Relaxed point defects in Hf3Mo2Ge3 (P63/mcm)

Each is one defect in a periodic cell, named by the atoms that it adds and removes. Nearby atoms may have rearranged, and its site needn't be the most stable one. Unless it was free, the lattice is the bulk crystal's, which may come from another functional.

One Hf vacancy (Ge18Hf17Mo12), relaxed in r2SCAN:
47
Lattice="7.7646 0 -5.2892 -3.8823 6.7243 -5.2892 3.8823 6.7243 5.2892" pbc="T T T"
Ge 6.232 2.661 -6.593
Hf 4.855 5.051 -6.621
Ge -0.849 6.724 -6.566
Hf 1.894 6.724 -6.599
Hf 4.855 8.397 -6.621
Ge 6.232 10.787 -6.593
Mo 3.882 2.248 -5.29
Mo 7.778 4.48 -5.263
Mo 7.778 8.968 -5.263
Mo 3.882 11.201 -5.29
Hf 6.767 1.686 -3.963
Ge 1.52 2.652 -3.961
Ge 5.401 4.085 -3.971
Hf 2.889 5.057 -3.966
Ge 0.706 6.724 -3.961
Ge 8.629 6.724 -3.968
Hf 2.889 8.391 -3.966
Ge 5.401 9.364 -3.971
Ge 1.52 10.797 -3.961
Hf 6.767 11.763 -3.963
Hf 5.896 6.724 -3.946
Mo 7.775 4.478 -2.658
Mo 7.775 8.97 -2.658
Mo 3.874 2.24 -2.649
Mo 0.007 4.471 -2.628
Mo 0.007 8.977 -2.628
Mo 3.874 11.208 -2.649
Ge -0.832 6.724 -1.351
Hf 0.971 1.69 -1.312
Ge 6.237 2.644 -1.321
Ge 2.353 4.074 -1.331
Hf 4.87 5.021 -1.319
Hf 1.908 6.724 -1.337
Ge 6.955 6.724 -1.317
Hf 9.723 6.724 -1.319
Hf 4.87 8.427 -1.319
Ge 2.353 9.374 -1.331
Ge 6.237 10.805 -1.321
Hf 0.971 11.759 -1.312
Mo 3.883 2.249 -0.007
Mo 3.883 11.2 -0.007
Ge 1.565 2.352 1.327
Hf 2.837 4.906 1.333
Hf 5.812 6.724 1.315
Ge 8.562 6.724 1.324
Hf 2.837 8.543 1.333
Ge 1.565 11.096 1.327

One Mo vacancy (Ge18Hf18Mo11), relaxed in r2SCAN:
47
Lattice="7.7646 0 -5.2892 -3.8823 6.7243 -5.2892 3.8823 6.7243 5.2892" pbc="T T T"
Ge 6.276 2.69 -6.607
Hf 4.864 5.018 -6.638
Ge -0.833 6.731 -6.613
Hf 1.91 6.722 -6.608
Hf 4.882 8.402 -6.616
Ge 6.237 10.811 -6.601
Mo 3.925 2.266 -5.289
Mo 0 4.483 -5.259
Ge 1.521 2.642 -3.977
Ge 5.468 4.09 -3.972
Hf 2.929 5.019 -3.963
Ge 0.834 6.721 -3.977
Ge 8.573 6.668 -3.972
Hf -1.929 6.751 -3.963
Hf 2.899 8.433 -3.97
Ge 5.413 9.361 -3.965
Ge 1.518 10.805 -3.965
Hf 6.776 11.742 -3.97
Hf 6.778 1.704 -3.94
Hf 5.851 6.727 -3.94
Mo 7.765 4.483 -2.691
Mo 3.882 2.273 -2.645
Mo 0 4.483 -2.598
Mo -0.028 8.95 -2.645
Mo 7.792 8.95 -2.645
Mo 3.882 11.207 -2.645
Hf 0.987 1.704 -1.349
Ge 6.244 2.642 -1.312
Ge 2.297 4.09 -1.317
Hf 4.836 5.019 -1.326
Ge -0.808 6.668 -1.317
Hf 1.913 6.727 -1.349
Ge 6.93 6.721 -1.312
Hf 9.694 6.751 -1.326
Hf 4.866 8.433 -1.319
Ge 2.352 9.361 -1.324
Ge 6.246 10.805 -1.324
Hf 0.988 11.742 -1.319
Mo 3.84 2.266 0
Mo 7.765 4.483 -0.03
Mo 0 8.917 0
Ge 1.488 2.69 1.317
Hf 2.9 5.018 1.349
Hf 5.854 6.722 1.319
Ge 8.598 6.731 1.324
Hf 2.882 8.402 1.326
Ge 1.527 10.811 1.312

One Ge vacancy (Ge17Hf18Mo12), relaxed in r2SCAN:
47
Lattice="7.7646 0 -5.2892 -3.8823 6.7243 -5.2892 3.8823 6.7243 5.2892" pbc="T T T"
Ge 6.225 2.649 -6.601
Hf 4.867 5.059 -6.626
Ge -0.782 6.724 -6.621
Hf 1.91 6.724 -6.6
Hf 4.867 8.39 -6.626
Ge 6.225 10.799 -6.601
Mo 7.76 4.458 -5.264
Mo 7.76 8.99 -5.264
Hf 6.762 1.696 -3.961
Ge 1.518 2.623 -3.961
Ge 5.342 4.1 -3.975
Hf 2.77 5.088 -3.97
Hf -1.31 6.724 -3.956
Hf 5.857 6.724 -3.978
Ge 8.588 6.724 -3.969
Hf 2.77 8.36 -3.97
Ge 5.342 9.349 -3.975
Ge 1.518 10.826 -3.961
Hf 6.762 11.752 -3.961
Mo 3.877 2.255 -2.653
Mo 7.75 4.47 -2.653
Mo 7.75 8.978 -2.653
Mo 3.877 11.193 -2.653
Mo 0.012 4.417 -2.641
Mo 0.012 9.032 -2.641
Hf 0.979 1.674 -1.317
Ge 6.237 2.632 -1.332
Ge 2.336 4.08 -1.321
Hf 4.855 5.011 -1.317
Ge -0.769 6.724 -1.296
Hf 1.922 6.724 -1.344
Ge 6.921 6.724 -1.327
Hf 9.67 6.724 -1.321
Hf 4.855 8.437 -1.317
Ge 2.336 9.368 -1.321
Ge 6.237 10.817 -1.332
Hf 0.979 11.775 -1.317
Mo 3.901 2.304 0.006
Mo 7.752 4.477 -0.01
Mo 7.752 8.972 -0.01
Mo 3.901 11.145 0.006
Ge 1.532 2.557 1.323
Hf 2.865 4.994 1.324
Hf 5.839 6.724 1.337
Ge 8.575 6.724 1.32
Hf 2.865 8.455 1.324
Ge 1.532 10.892 1.323
